Relaxed structures: P42/nmc ZrO2(100) on P21/c Mg3P2O8(011)

3 cells of ZrO2(100) on 1 of Mg3P2O8(011), with [001] along [100]; the film is strained by +3.7% and −3.4% in the plane and −0.7% along its normal. The learned potential PET-MAD placed the film on the substrate, for up to three pairs of terminations. DFT then relaxed up to 6 Å on each side of the interface, with the rest of the substrate held and the rest of the film rigid, and the same atoms of each slab alone.

The interface (24 Mg, 130 O, 16 P and 33 Zr atoms), relaxed in r2SCAN+rVV10:
203
Lattice="5.07 0 0 -0.5206 11.0777 0 0 0 56" pbc="T T F"
O 1.07 3.239 6.813
Mg 4.545 2.599 7.743
O 1.568 5.566 7.769
P 1.59 4.057 7.998
O 3.035 3.645 8.39
O 4.354 0.876 8.551
Mg 0.912 6.877 8.919
O 0.615 3.669 9.162
O 4.203 6.221 9.605
O 2.358 8.016 9.639
O -0.215 8.538 9.607
P 4.372 0.793 10.064
P 3.751 7.594 10.131
Mg 4.024 4.168 10.166
Mg 1.254 9.693 10.332
O 0.721 0.405 10.553
O 2.827 10.844 10.614
O 3.885 2.12 10.736
O 2.429 4.826 11.29
Mg 2.187 1.356 11.502
O 3.72 7.566 11.673
O -0.015 4.789 11.966
O 1.087 9.29 12.274
P 1.406 4.385 12.351
O 1.443 2.858 12.539
Mg 3.578 5.827 12.719
Mg 4.47 8.615 13.141
O 2.077 0.481 13.338
P 1.579 10.037 13.537
O 1.911 5.089 13.639
O 2.994 9.629 13.934
O 4.352 6.915 14.165
Mg 1.313 1.979 14.329
O 0.553 9.618 14.598
O 4.706 1.15 15.116
O 0.159 3.511 15.213
O 2.789 2.85 15.277
P 4.203 2.486 15.715
Mg 1.754 4.662 15.706
P 4.375 6.837 15.697
Mg 4.029 10.2 15.706
O 0.719 6.473 16.136
O 3.349 5.812 16.2
O 3.872 8.174 16.296
O 2.434 10.783 16.814
Mg 2.195 7.344 17.084
O 4.227 2.408 17.248
O -0.007 10.772 17.478
O 1.598 4.234 17.774
P 1.408 10.364 17.875
O 1.431 8.842 18.075
Mg 4.109 0.708 18.271
Mg -0.08 3.515 18.663
O 2.077 6.459 18.86
P 2.1 4.937 19.059
O 1.911 11.067 19.16
O 3.515 4.529 19.456
O 4.872 1.815 19.686
Mg 1.313 7.957 19.85
O 1.074 4.517 20.12
O 4.706 7.127 20.638
O 0.16 9.489 20.734
O 2.789 8.828 20.798
P 4.895 1.736 21.219
Mg 4.549 5.1 21.228
P 4.203 8.464 21.237
Mg 1.754 10.639 21.228
O 3.869 0.712 21.721
O 1.24 1.373 21.657
O 4.393 3.073 21.818
O 2.955 5.683 22.335
Mg 2.716 2.244 22.605
O 4.227 8.386 22.769
O 0.514 5.672 23
O 1.598 10.211 23.295
P 1.929 5.264 23.397
O 1.952 3.742 23.596
Mg 4.109 6.686 23.793
Mg -0.067 9.436 24.23
O 2.595 1.363 24.4
P 2.082 10.914 24.579
O 2.423 6.021 24.656
O 3.5 10.477 24.946
Mg 1.888 2.895 25.43
O -0.237 7.736 25.351
O 1.04 10.476 25.624
O 0.15 2.148 26.114
O 0.704 4.504 26.262
O 3.325 3.853 26.409
Mg 4.984 0.057 26.621
Mg 2.259 5.683 26.61
P 4.768 3.468 26.825
P -0.252 7.718 26.907
O 3.775 6.704 27.43
O 1.174 7.372 27.412
O 3.297 0.592 27.51
O 4.306 9.067 27.459
O 0.849 0.544 28.307
O 4.881 3.366 28.33
Mg 2.704 8.247 28.526
P 2.322 0.449 28.643
Mg 4.68 1.749 29.319
O 2.039 10.134 29.341
O 2.663 1.657 29.573
O 2.674 7.67 30.459
O 0.265 1.207 31.084
O 0.662 4.245 31.275
O 3.102 4.24 31.279
Zr 1.912 5.953 31.409
O 0.39 7.904 31.382
Zr 1.727 9.491 31.378
Zr 2.03 2.416 31.506
O 2.799 0.433 31.825
Zr 4.57 0.614 32.924
Zr 4.518 4.261 32.901
O 3.05 9.405 32.883
O 3.279 6.136 32.97
O 0.47 9.883 33.023
O 3.435 2.458 33.115
O 0.764 6.067 33.097
Zr 4.414 7.885 33.083
O 0.848 2.426 33.187
O 3.123 0.478 34.779
O 0.565 0.541 34.862
Zr 2.007 2.279 34.89
O 2.856 4.228 34.906
O 0.32 4.318 34.852
Zr 1.839 5.98 34.917
O 2.776 7.914 34.932
O 0.283 7.951 34.853
Zr 1.639 9.712 34.862
Zr 4.568 0.595 36.634
O 0.94 2.377 36.633
O 3.484 2.385 36.635
Zr 4.394 4.287 36.634
O 0.766 6.07 36.633
O 3.311 6.078 36.635
Zr 4.221 7.98 36.634
O 0.593 9.762 36.633
O 3.137 9.77 36.635
O 3.069 0.542 38.419
O 0.543 0.555 38.419
Zr 1.983 2.331 38.419
O 0.37 4.248 38.419
O 2.896 4.234 38.419
Zr 1.81 6.023 38.419
O 0.196 7.94 38.419
O 2.722 7.927 38.419
Zr 1.636 9.716 38.419
Zr 4.568 0.595 40.204
O 0.94 2.377 40.203
O 3.484 2.385 40.205
Zr 4.394 4.287 40.204
O 0.766 6.07 40.203
O 3.311 6.078 40.205
Zr 4.221 7.98 40.204
O 0.593 9.762 40.203
O 3.137 9.77 40.205
O 3.069 0.542 41.989
O 0.543 0.555 41.989
Zr 1.983 2.331 41.989
O 0.37 4.248 41.989
O 2.896 4.234 41.989
Zr 1.81 6.023 41.989
O 0.196 7.94 41.989
O 2.722 7.927 41.989
Zr 1.636 9.716 41.989
Zr 4.568 0.595 43.773
O 0.94 2.377 43.773
O 3.484 2.385 43.775
Zr 4.394 4.287 43.773
O 0.766 6.07 43.773
O 3.311 6.078 43.775
Zr 4.221 7.98 43.773
O 0.593 9.762 43.773
O 3.137 9.77 43.775
O 3.036 0.49 45.482
Zr 2.03 2.252 45.476
O 2.863 4.183 45.482
Zr 1.857 5.945 45.476
O 2.689 7.875 45.482
Zr 1.683 9.637 45.476
O 0.493 0.641 45.591
O 0.32 4.334 45.591
O 0.146 8.027 45.591
O 1.017 2.476 47.332
O 0.844 6.169 47.332
O 0.67 9.861 47.332
O 3.578 2.336 47.359
O 3.404 6.029 47.359
O 3.231 9.722 47.359
Zr 4.776 0.549 47.554
Zr 4.603 4.241 47.554
Zr 4.429 7.934 47.554
Zr 2.208 2.284 48.902
Zr 2.034 5.977 48.902
Zr 1.86 9.669 48.902
O 3.308 0.495 49.154
O 0.868 0.674 49.186
O 3.134 4.188 49.154
O 0.694 4.367 49.186
O 2.961 7.88 49.154
O 0.521 8.059 49.186

The strained slab of P42/nmc ZrO2(100) alone (66 O and 33 Zr atoms), relaxed in r2SCAN+rVV10:
99
Lattice="5.07 0 0 -0.5206 11.0777 0 0 0 32" pbc="T T F"
O 0.944 4.168 7.04
O 3.388 4.154 7.012
O 0.3 8.418 7.007
O 0.989 0.564 7.12
O 3.417 0.597 7.068
O 2.794 7.824 7.154
Zr 2.274 2.329 7.343
Zr 2.223 5.867 7.316
Zr 1.73 9.817 7.343
Zr 4.747 4.209 8.641
Zr 4.786 0.556 8.709
Zr 4.372 8.004 8.679
O 0.889 6.137 8.766
O 1.022 2.428 8.9
O 3.581 2.387 8.93
O 3.476 5.967 8.893
O 3.171 9.769 8.857
O 0.614 9.884 9.004
O 0.321 4.355 10.615
O 0.228 7.935 10.632
O 3.057 0.488 10.745
O 0.507 0.672 10.663
Zr 1.852 5.983 10.727
O 2.773 7.888 10.687
Zr 2.059 2.265 10.76
O 2.83 4.204 10.824
Zr 1.719 9.632 10.756
Zr 4.588 0.597 12.455
O 0.96 2.379 12.455
O 3.504 2.387 12.456
Zr 4.414 4.289 12.455
O 0.786 6.071 12.455
O 3.331 6.08 12.456
Zr 4.241 7.982 12.455
O 0.613 9.764 12.455
O 3.157 9.772 12.456
O 3.089 0.543 14.241
O 0.564 0.557 14.24
Zr 2.003 2.332 14.241
O 0.39 4.249 14.24
O 2.916 4.236 14.241
Zr 1.829 6.025 14.241
O 0.216 7.942 14.24
O 2.742 7.928 14.241
Zr 1.656 9.717 14.241
Zr 4.588 0.597 16.025
O 0.96 2.379 16.025
O 3.504 2.387 16.026
Zr 4.414 4.289 16.025
O 0.786 6.071 16.025
O 3.331 6.08 16.026
Zr 4.241 7.982 16.025
O 0.613 9.764 16.025
O 3.157 9.772 16.026
O 3.089 0.543 17.811
O 0.564 0.557 17.81
Zr 2.003 2.332 17.811
O 0.39 4.249 17.81
O 2.916 4.236 17.811
Zr 1.829 6.025 17.811
O 0.216 7.942 17.81
O 2.742 7.928 17.811
Zr 1.656 9.717 17.811
Zr 4.588 0.597 19.595
O 0.96 2.379 19.595
O 3.504 2.387 19.596
Zr 4.414 4.289 19.595
O 0.786 6.071 19.595
O 3.331 6.08 19.596
Zr 4.241 7.982 19.595
O 0.613 9.764 19.595
O 3.157 9.772 19.596
O 3.056 0.492 21.303
Zr 2.05 2.254 21.297
O 2.883 4.184 21.303
Zr 1.877 5.947 21.297
O 2.709 7.877 21.303
Zr 1.703 9.639 21.297
O 0.513 0.643 21.412
O 0.34 4.336 21.412
O 0.166 8.028 21.412
O 3.598 2.338 23.18
O 1.037 2.478 23.153
O 3.424 6.031 23.18
O 0.864 6.17 23.153
O 3.251 9.723 23.18
O 0.69 9.863 23.153
Zr 4.796 0.55 23.375
Zr 4.623 4.243 23.375
Zr 4.449 7.935 23.375
Zr 2.228 2.286 24.723
Zr 2.054 5.979 24.723
Zr 1.88 9.671 24.723
O 3.328 0.497 24.976
O 0.888 0.676 25.007
O 3.154 4.189 24.976
O 0.714 4.368 25.007
O 2.981 7.882 24.976
O 0.541 8.061 25.007
